Relaxed surfaces of MoGaAl (P3212)

Miller indices refer to the conventional cell with roughly a = 4.8 Å, c = 6.6 Å. A slab's termination, or an adsorbate's site, needn't be the most stable one. Unless it was free, the lattice is the bulk crystal's, which may come from another functional.

A (0001) slab (6 Al, 6 Ga and 6 Mo atoms), relaxed in RPBE with the first 6 atoms held:
18
Lattice="4.9052 0 0 -2.4526 4.248 0 0 0 25.8649" pbc="T T F"
Al 3.469 0.829 11.804
Mo 1.011 2.248 11.804
Ga -1.401 3.641 11.804
Al 1.436 0.829 14.061
Mo -1.011 2.248 14.061
Ga 1.401 3.641 14.061
Ga 1.47 4.093 7.117
Al 1.325 1.358 7.214
Mo -0.997 2.826 7.514
Mo -0.145 4.23 9.391
Ga -0.098 1.414 9.564
Al 2.257 2.849 9.573
Ga 0.098 1.414 16.301
Al 2.648 2.849 16.292
Mo 0.145 4.23 16.474
Mo 0.997 2.826 18.351
Al 3.58 1.358 18.651
Ga -1.47 4.093 18.747

A (0001) slab with H added as an adsorbate (18 Al, 18 Ga, 1 H and 18 Mo atoms), relaxed in RPBE with the first 36 atoms held:
55
Lattice="0 8.4961 0 -7.3578 4.248 0 0 0 25.8649" pbc="T T F"
Ga -3.435 4.093 5.867
Ga -5.888 8.341 5.867
Ga -0.982 8.341 5.867
Al -6.032 5.606 5.964
Al -1.127 5.606 5.964
Al -3.58 9.854 5.964
Mo -0.997 2.826 6.264
Mo -3.449 7.074 6.264
Mo -5.902 11.322 6.264
Mo -5.051 4.23 8.141
Mo -0.145 4.23 8.141
Mo -2.598 8.478 8.141
Ga -0.098 1.414 8.314
Al -2.648 2.849 8.323
Ga -2.55 5.662 8.314
Al -5.101 7.097 8.323
Al -0.196 7.097 8.323
Ga -5.003 9.91 8.314
Al -1.436 0.829 10.554
Mo -3.894 2.248 10.554
Ga -6.306 3.641 10.554
Ga -1.401 3.641 10.554
Al -3.888 5.077 10.554
Mo -6.347 6.496 10.554
Mo -1.441 6.496 10.554
Ga -3.853 7.889 10.554
Al -6.341 9.325 10.554
Mo -1.011 2.248 12.811
Ga -3.505 3.641 12.811
Al -5.922 5.077 12.811
Al -1.017 5.077 12.811
Mo -3.464 6.496 12.811
Ga -5.957 7.889 12.811
Ga -1.052 7.889 12.811
Al -3.469 9.325 12.811
Mo -5.916 10.744 12.811
Al -2.277 2.822 15.029
Ga -2.369 5.65 15.039
Ga -4.808 9.897 15.045
Al -7.167 11.339 15.035
Ga -7.257 5.657 15.055
Al -4.721 7.086 15.055
Mo -4.778 4.219 15.217
Mo -7.216 8.474 15.25
Mo -2.3 8.456 15.207
Mo -3.926 2.79 17.103
Mo -1.425 7.018 17.083
Mo -6.353 7.08 17.177
Al -1.315 1.342 17.393
Ga -1.563 4.117 17.406
Al -3.832 5.628 17.412
Al -6.225 9.815 17.422
Ga -6.376 4.073 17.524
Ga -3.859 8.366 17.487
H -6.613 8.281 18.515

A (0001) slab with H added as an adsorbate (18 Al, 18 Ga, 1 H and 18 Mo atoms), relaxed in RPBE with the first 36 atoms held:
55
Lattice="0 8.4961 0 -7.3578 4.248 0 0 0 25.8649" pbc="T T F"
Ga -3.435 4.093 5.867
Ga -5.888 8.341 5.867
Ga -0.982 8.341 5.867
Al -6.032 5.606 5.964
Al -1.127 5.606 5.964
Al -3.58 9.854 5.964
Mo -0.997 2.826 6.264
Mo -3.449 7.074 6.264
Mo -5.902 11.322 6.264
Mo -5.051 4.23 8.141
Mo -0.145 4.23 8.141
Mo -2.598 8.478 8.141
Ga -0.098 1.414 8.314
Al -2.648 2.849 8.323
Ga -2.55 5.662 8.314
Al -5.101 7.097 8.323
Al -0.196 7.097 8.323
Ga -5.003 9.91 8.314
Al -1.436 0.829 10.554
Mo -3.894 2.248 10.554
Ga -6.306 3.641 10.554
Ga -1.401 3.641 10.554
Al -3.888 5.077 10.554
Mo -6.347 6.496 10.554
Mo -1.441 6.496 10.554
Ga -3.853 7.889 10.554
Al -6.341 9.325 10.554
Mo -1.011 2.248 12.811
Ga -3.505 3.641 12.811
Al -5.922 5.077 12.811
Al -1.017 5.077 12.811
Mo -3.464 6.496 12.811
Ga -5.957 7.889 12.811
Ga -1.052 7.889 12.811
Al -3.469 9.325 12.811
Mo -5.916 10.744 12.811
Al -2.267 2.819 15.043
Ga -4.823 9.877 15.039
Al -7.196 11.31 15.043
Ga -7.276 5.635 15.052
Ga -2.376 5.623 15.054
Al -4.733 7.068 15.064
Mo -4.783 4.201 15.235
Mo -7.223 8.458 15.196
Mo -2.32 8.454 15.191
Mo -3.917 2.787 17.09
Mo -1.518 7.046 17.085
Mo -6.379 6.99 17.151
Al -1.341 1.318 17.396
Al -3.848 5.576 17.449
Al -6.277 9.779 17.411
Ga -6.398 4.004 17.486
Ga -1.476 4.03 17.49
Ga -3.918 8.412 17.475
H -5.138 6.355 18.454

A (0001) slab (18 Al, 18 Ga and 18 Mo atoms), relaxed in RPBE with the first 36 atoms held:
54
Lattice="0 8.4961 0 -7.3578 4.248 0 0 0 25.8649" pbc="T T F"
Ga -3.435 4.093 5.867
Ga -5.888 8.341 5.867
Ga -0.982 8.341 5.867
Al -6.032 5.606 5.964
Al -1.127 5.606 5.964
Al -3.58 9.854 5.964
Mo -0.997 2.826 6.264
Mo -3.449 7.074 6.264
Mo -5.902 11.322 6.264
Mo -5.051 4.23 8.141
Mo -0.145 4.23 8.141
Mo -2.598 8.478 8.141
Ga -0.098 1.414 8.314
Al -2.648 2.849 8.323
Ga -2.55 5.662 8.314
Al -5.101 7.097 8.323
Al -0.196 7.097 8.323
Ga -5.003 9.91 8.314
Al -1.436 0.829 10.554
Mo -3.894 2.248 10.554
Ga -6.306 3.641 10.554
Ga -1.401 3.641 10.554
Al -3.888 5.077 10.554
Mo -6.347 6.496 10.554
Mo -1.441 6.496 10.554
Ga -3.853 7.889 10.554
Al -6.341 9.325 10.554
Mo -1.011 2.248 12.811
Ga -3.505 3.641 12.811
Al -5.922 5.077 12.811
Al -1.017 5.077 12.811
Mo -3.464 6.496 12.811
Ga -5.957 7.889 12.811
Ga -1.052 7.889 12.811
Al -3.469 9.325 12.811
Mo -5.916 10.744 12.811
Al -2.258 2.848 15.04
Al -4.709 7.097 15.04
Al -7.161 11.346 15.041
Ga -7.258 5.666 15.051
Ga -2.353 5.664 15.053
Ga -4.806 9.913 15.051
Mo -4.76 4.234 15.226
Mo -7.212 8.482 15.225
Mo -2.306 8.48 15.226
Mo -3.902 2.828 17.098
Mo -6.354 7.074 17.097
Mo -1.45 7.076 17.099
Al -1.322 1.362 17.398
Al -3.776 5.614 17.399
Al -6.223 9.859 17.4
Ga -6.373 4.095 17.494
Ga -1.468 4.095 17.491
Ga -3.92 8.343 17.495
